Relaxed structures from a DFT study of In on Si's site next to In on Si's site in Si (Fd-3m)

They can include metastable forms, forms that only their symmetry keeps from distorting, and reference structures, such as a clean host or a free molecule. Many lattices were held, and may come from another functional. Learned potentials proposed many of the starting structures, and made any amorphous part.

A supercell with the defect (2 In and 214 Si atoms), relaxed in r2SCAN:
216
Lattice="16.3327 0 0 0 0 16.3327 0 -16.3327 0" pbc="T T T"
Si 0.683 -15.65 0.681
Si 11.573 -15.654 0.67
Si 6.142 -15.646 0.689
Si 3.409 -12.921 0.684
Si 8.851 -12.929 0.676
Si 14.291 -12.936 0.67
Si 0.684 -10.205 0.684
Si 6.126 -10.205 0.684
Si 11.567 -10.213 0.676
Si 3.402 -7.482 0.692
Si 8.844 -7.487 0.684
Si 14.284 -7.503 0.688
Si 0.679 -4.768 0.686
Si 6.12 -4.764 0.692
Si 11.56 -4.771 0.684
Si 3.406 -2.041 0.686
Si 8.842 -2.043 0.685
Si 14.288 -2.045 0.681
Si 4.773 -14.284 2.038
Si 10.213 -14.291 2.03
Si 15.653 -14.287 2.036
Si 2.049 -11.552 2.034
Si 7.489 -11.567 2.038
Si 12.93 -11.573 2.03
Si 4.765 -8.842 2.046
Si 10.207 -8.849 2.039
Si 15.649 -8.85 2.038
Si 7.481 -6.126 2.046
Si 12.923 -6.134 2.038
Si 10.191 -3.409 2.033
Si 15.65 -3.405 2.041
Si 2.044 -0.677 2.041
Si 7.49 -0.679 2.037
Si 12.927 -0.681 2.036
Si 2.041 -6.119 2.052
Si 4.759 -3.401 2.052
Si 3.408 -15.643 3.393
Si 8.838 -15.646 3.386
Si 14.287 -15.649 3.396
Si 0.68 -12.903 3.375
Si 6.125 -12.922 3.403
Si 11.567 -12.929 3.392
Si 3.402 -10.196 3.408
Si 8.844 -10.205 3.401
Si 14.285 -10.201 3.387
Si 0.678 -7.492 3.397
Si 6.118 -7.48 3.409
Si 11.561 -7.487 3.403
Si 3.392 -4.752 3.42
Si 8.836 -4.764 3.407
Si 14.281 -4.769 3.393
Si 0.676 -2.037 3.399
Si 6.134 -2.037 3.393
Si 11.54 -2.041 3.375
Si 2.048 -14.249 4.72
Si 15.654 -11.542 4.736
Si 15.64 -6.139 4.749
Si 12.887 -3.408 4.719
Si 4.786 -0.669 4.741
Si 10.18 -0.681 4.735
Si 7.49 -14.284 4.755
Si 12.926 -14.286 4.754
Si 4.765 -11.558 4.762
Si 10.208 -11.568 4.755
Si 2.041 -8.835 4.77
Si 7.481 -8.842 4.762
Si 12.924 -8.85 4.755
Si 4.755 -6.116 4.772
Si 10.197 -6.126 4.762
Si 2.027 -3.383 4.782
Si 7.475 -3.401 4.768
Si 15.65 -0.677 4.756
Si 0.681 -15.59 6.06
Si 6.134 -15.643 6.119
Si 11.524 -15.646 6.081
Si 3.407 -12.921 6.12
Si 8.843 -12.921 6.118
Si 14.287 -12.889 6.083
Si 0.68 -10.203 6.122
Si 6.119 -10.196 6.125
Si 11.561 -10.205 6.119
Si 3.39 -7.466 6.137
Si 8.836 -7.482 6.125
Si 14.282 -7.494 6.122
Si 0.65 -4.77 6.116
Si 6.107 -4.752 6.135
Si 11.559 -4.769 6.121
Si 3.422 -2.008 6.105
Si 8.841 -2.041 6.122
Si 14.224 -2.04 6.059
Si 15.657 -14.23 7.421
Si 15.457 -3.488 7.399
Si 12.864 -0.682 7.419
Si 2.144 -0.492 7.384
Si 10.198 -14.286 7.476
Si 4.807 -14.249 7.479
Si 2.045 -11.562 7.482
Si 7.493 -11.552 7.479
Si 12.927 -11.56 7.476
Si 10.192 -8.854 7.479
Si 4.757 -8.835 7.487
Si 15.65 -8.846 7.484
Si 12.889 -6.166 7.482
Si 2.023 -6.103 7.504
Si 7.475 -6.119 7.486
Si 4.745 -3.383 7.5
Si 10.201 -3.406 7.482
Si 7.486 -0.677 7.483
Si 14.203 -15.566 8.652
In 0.87 -2.218 8.658
Si 8.846 -15.65 8.844
Si 3.467 -15.59 8.846
Si 0.684 -12.923 8.844
Si 6.152 -12.903 8.847
Si 11.554 -12.916 8.835
Si 3.405 -10.203 8.848
Si 8.843 -10.205 8.844
Si 14.289 -10.208 8.845
Si 6.13 -7.492 8.849
Si 11.541 -7.513 8.848
Si 8.841 -4.768 8.848
Si 11.561 -2.045 8.844
Si 0.675 -7.489 8.852
Si 3.411 -4.77 8.877
Si 14.226 -4.825 8.852
Si 6.129 -2.037 8.851
Si 7.491 -14.287 10.207
Si 12.921 -14.285 10.177
Si 2.106 -14.23 10.203
Si 10.202 -11.563 10.205
Si 15.657 -11.566 10.203
Si 4.791 -11.542 10.206
Si 12.927 -8.852 10.207
Si 2.044 -8.846 10.21
Si 7.489 -8.85 10.211
Si 10.181 -6.152 10.208
Si 4.779 -6.139 10.22
Si 15.649 -6.131 10.211
Si 12.865 -3.465 10.209
Si 7.486 -3.405 10.21
Si 4.772 -0.677 10.21
Si 10.204 -0.685 10.204
Si 2.129 -3.489 10.403
In 15.462 -0.504 10.397
Si 11.587 -15.671 11.554
Si 6.131 -15.649 11.573
Si 14.309 -12.951 11.551
Si 3.444 -12.889 11.573
Si 8.857 -12.936 11.569
Si 0.683 -10.208 11.571
Si 6.14 -10.201 11.575
Si 11.575 -10.22 11.568
Si 3.406 -7.494 11.578
Si 8.84 -7.503 11.576
Si 14.287 -7.492 11.573
Si 0.675 -4.825 11.634
Si 6.134 -4.769 11.579
Si 11.525 -4.805 11.576
Si 3.469 -2.04 11.636
Si 8.846 -2.045 11.572
Si 0.876 -15.566 11.656
Si 14.189 -2.23 11.671
Si 4.774 -14.286 12.934
Si 10.225 -14.302 12.919
Si 15.683 -14.285 12.938
Si 2.051 -11.56 12.933
Si 7.497 -11.573 12.929
Si 12.942 -11.588 12.918
Si 10.213 -8.858 12.929
Si 15.653 -8.852 12.933
Si 4.772 -8.85 12.936
Si 7.489 -6.134 12.937
Si 12.925 -6.134 12.935
Si 10.198 -3.412 12.936
Si 7.492 -0.681 12.933
Si 12.911 -0.714 12.949
Si 2.046 -6.166 12.971
Si 15.651 -3.465 12.994
Si 4.808 -3.408 12.973
Si 2.108 -0.682 12.996
Si 8.857 -15.654 14.287
Si 14.306 -15.671 14.273
Si 3.446 -15.646 14.336
Si 0.692 -12.916 14.306
Si 6.135 -12.929 14.293
Si 11.577 -12.939 14.283
Si 3.408 -10.205 14.299
Si 8.851 -10.213 14.293
Si 14.292 -10.22 14.285
Si 0.679 -7.513 14.319
Si 6.124 -7.487 14.299
Si 11.567 -7.497 14.293
Si 3.407 -4.769 14.301
Si 8.843 -4.771 14.3
Si 14.284 -4.805 14.334
Si 11.547 -2.053 14.313
Si 0.683 -2.045 14.299
Si 6.153 -2.041 14.32
Si 7.497 -14.291 15.648
Si 12.941 -14.302 15.635
Si 10.215 -11.575 15.645
Si 12.931 -8.858 15.647
Si 2.051 -14.286 15.662
Si 4.772 -11.568 15.652
Si 15.655 -11.563 15.658
Si 2.048 -8.854 15.668
Si 7.489 -8.849 15.653
Si 15.652 -6.152 15.679
Si 4.765 -6.126 15.663
Si 10.208 -6.133 15.652
Si 2.045 -3.406 15.659
Si 7.494 -3.409 15.669
Si 12.924 -3.412 15.662
Si 4.792 -0.681 15.68
Si 10.198 -0.685 15.662
Si 15.656 -0.685 15.656
